Relaxed surfaces of MgSn7Pt4 (I-42m)

Miller indices refer to the conventional cell with roughly a = 6.4 Å, c = 12.8 Å. A slab's termination, or an adsorbate's site, needn't be the most stable one. Unless it was free, the lattice is the bulk crystal's, which may come from another functional.

A (112) slab (3 Mg, 12 Pt and 21 Sn atoms), relaxed in RPBE with the first 20 atoms held:
36
Lattice="8.0243 0 0 0 9.2484 0 0 0 23.82" pbc="T T F"
Sn 4.044 2.329 5.84
Sn 4.044 6.919 5.84
Sn 8.007 0 5.867
Mg 0.064 4.624 6.278
Pt 2.717 0 6.904
Pt 6.712 2.261 6.941
Pt 6.712 6.988 6.941
Pt 2.723 4.624 6.956
Sn 5.406 4.624 7.689
Sn 5.296 0 7.814
Sn 1.401 2.262 7.76
Sn 1.401 6.986 7.76
Mg 2.695 0 9.689
Sn 6.707 2.312 9.689
Sn 2.695 4.624 9.689
Sn 6.707 6.936 9.689
Pt 1.373 2.332 10.621
Pt 5.337 4.624 10.63
Pt 1.373 6.916 10.621
Pt 5.36 0 10.663
Sn 0.081 0 11.526
Sn 4.026 2.312 11.559
Sn 7.97 4.624 11.637
Sn 4.026 6.937 11.559
Mg 5.352 4.624 13.447
Sn 5.375 0 13.496
Sn 1.35 2.304 13.512
Sn 1.35 6.944 13.512
Pt 4.028 2.305 14.326
Pt 4.028 6.944 14.326
Pt 8.023 0 14.351
Pt 0.039 4.624 14.385
Sn 6.674 2.368 15.302
Sn 2.772 4.624 15.301
Sn 6.674 6.881 15.302
Sn 2.667 0 15.414

A (112) slab with O added as an adsorbate (3 Mg, 1 O, 12 Pt and 21 Sn atoms), relaxed in RPBE with the first 20 atoms held:
37
Lattice="8.0243 0 0 0 9.2484 0 0 0 23.82" pbc="T T F"
Sn 2.667 0 5.901
Sn 6.676 2.368 6.013
Sn 2.771 4.624 6.012
Sn 6.676 6.88 6.013
Pt 0.039 4.624 6.938
Pt 0.002 0 6.968
Pt 4.028 2.305 6.981
Pt 4.028 6.944 6.981
Sn 5.378 0 7.82
Sn 1.35 2.306 7.806
Sn 1.35 6.943 7.806
Mg 5.353 4.624 7.867
Sn 4.027 2.312 9.741
Sn 7.965 4.624 9.689
Sn 4.027 6.936 9.741
Sn 0.089 0 9.793
Pt 5.36 0 10.657
Pt 1.373 2.332 10.699
Pt 5.337 4.624 10.69
Pt 1.373 6.916 10.699
Sn 6.687 6.943 11.515
Sn 6.69 2.327 11.641
Sn 2.695 4.56 11.611
Mg 2.754 0.077 11.729
Sn 1.525 6.992 13.401
Sn 5.347 0.021 13.642
Sn 1.285 2.209 13.716
Sn 5.434 4.85 13.755
Pt 6.896 7.089 14.178
Pt 6.633 2.511 14.337
Pt 2.768 4.542 14.316
Pt 2.71 9.189 14.578
Sn 4.051 2.309 15.447
Mg 0.299 5.039 15.452
Sn 3.16 6.686 16.097
Sn 0.344 8.375 16.081
O 1.095 6.41 16.698

A (112) slab (3 Mg, 12 Pt and 21 Sn atoms), relaxed in RPBE with the first 20 atoms held:
36
Lattice="8.0243 0 0 0 9.2484 0 0 0 23.82" pbc="T T F"
Sn 2.667 0 5.901
Sn 6.676 2.368 6.013
Sn 2.771 4.624 6.012
Sn 6.676 6.88 6.013
Pt 0.039 4.624 6.938
Pt 0.002 0 6.968
Pt 4.028 2.305 6.981
Pt 4.028 6.944 6.981
Sn 5.378 0 7.82
Sn 1.35 2.306 7.806
Sn 1.35 6.943 7.806
Mg 5.353 4.624 7.867
Sn 4.027 2.312 9.741
Sn 7.965 4.624 9.689
Sn 4.027 6.936 9.741
Sn 0.089 0 9.793
Pt 5.36 0 10.657
Pt 1.373 2.332 10.699
Pt 5.337 4.624 10.69
Pt 1.373 6.916 10.699
Mg 2.713 0 11.643
Sn 6.707 2.322 11.598
Sn 2.689 4.625 11.602
Sn 6.707 6.929 11.6
Sn 5.291 0.003 13.494
Sn 1.396 2.266 13.562
Sn 5.39 4.627 13.62
Sn 1.395 6.99 13.561
Pt 2.712 4.628 14.339
Pt 2.71 0.002 14.411
Pt 6.703 2.262 14.352
Pt 6.7 6.991 14.355
Mg 0.053 4.629 15.009
Sn 8.002 0.006 15.439
Sn 4.046 2.335 15.462
Sn 4.043 6.923 15.463

A (112) slab with CO added as an adsorbate (1 C, 3 Mg, 1 O, 12 Pt and 21 Sn atoms), relaxed in RPBE with the first 20 atoms held:
38
Lattice="8.0243 0 0 0 9.2484 0 0 0 23.82" pbc="T T F"
Sn 2.667 0 5.901
Sn 6.676 2.368 6.013
Sn 2.771 4.624 6.012
Sn 6.676 6.88 6.013
Pt 0.039 4.624 6.938
Pt 0.002 0 6.968
Pt 4.028 2.305 6.981
Pt 4.028 6.944 6.981
Sn 5.378 0 7.82
Sn 1.35 2.306 7.806
Sn 1.35 6.943 7.806
Mg 5.353 4.624 7.867
Sn 4.027 2.312 9.741
Sn 7.965 4.624 9.689
Sn 4.027 6.936 9.741
Sn 0.089 0 9.793
Pt 5.36 0 10.657
Pt 1.373 2.332 10.699
Pt 5.337 4.624 10.69
Pt 1.373 6.916 10.699
Mg 2.714 0 11.612
Sn 6.708 2.333 11.57
Sn 6.708 6.915 11.57
Sn 2.676 4.624 11.724
Sn 5.308 0 13.417
Sn 1.393 2.234 13.548
Sn 1.393 7.014 13.548
Sn 5.281 4.624 13.624
Pt 6.701 2.261 14.31
Pt 6.701 6.987 14.31
Pt 2.719 0 14.391
Pt 2.629 4.624 14.644
Mg 7.954 4.624 14.911
Sn 8.002 0 15.456
Sn 4.177 2.138 15.516
Sn 4.177 7.11 15.516
C 2.324 4.627 16.528
O 2.143 4.63 17.682

A (112) slab with CO added as an adsorbate (1 C, 3 Mg, 1 O, 12 Pt and 21 Sn atoms), relaxed in RPBE with the first 20 atoms held:
38
Lattice="8.0243 0 0 0 9.2484 0 0 0 23.82" pbc="T T F"
Sn 2.667 0 5.901
Sn 6.676 2.368 6.013
Sn 2.771 4.624 6.012
Sn 6.676 6.88 6.013
Pt 0.039 4.624 6.938
Pt 0.002 0 6.968
Pt 4.028 2.305 6.981
Pt 4.028 6.944 6.981
Sn 5.378 0 7.82
Sn 1.35 2.306 7.806
Sn 1.35 6.943 7.806
Mg 5.353 4.624 7.867
Sn 4.027 2.312 9.741
Sn 7.965 4.624 9.689
Sn 4.027 6.936 9.741
Sn 0.089 0 9.793
Pt 5.36 0 10.657
Pt 1.373 2.332 10.699
Pt 5.337 4.624 10.69
Pt 1.373 6.916 10.699
Mg 2.709 0 11.643
Sn 6.706 2.318 11.591
Sn 2.69 4.624 11.588
Sn 6.706 6.93 11.591
Sn 5.287 0 13.489
Sn 1.392 2.279 13.565
Sn 5.417 4.625 13.62
Sn 1.391 6.969 13.565
Pt 6.706 2.254 14.344
Pt 2.733 4.624 14.32
Pt 6.704 6.996 14.345
Pt 2.7 0 14.407
Mg 0.067 4.623 15.088
Sn 8.008 0.001 15.424
Sn 4.051 2.325 15.445
Sn 4.05 6.924 15.445
C 0.005 4.725 17.409
O 7.977 4.806 18.547
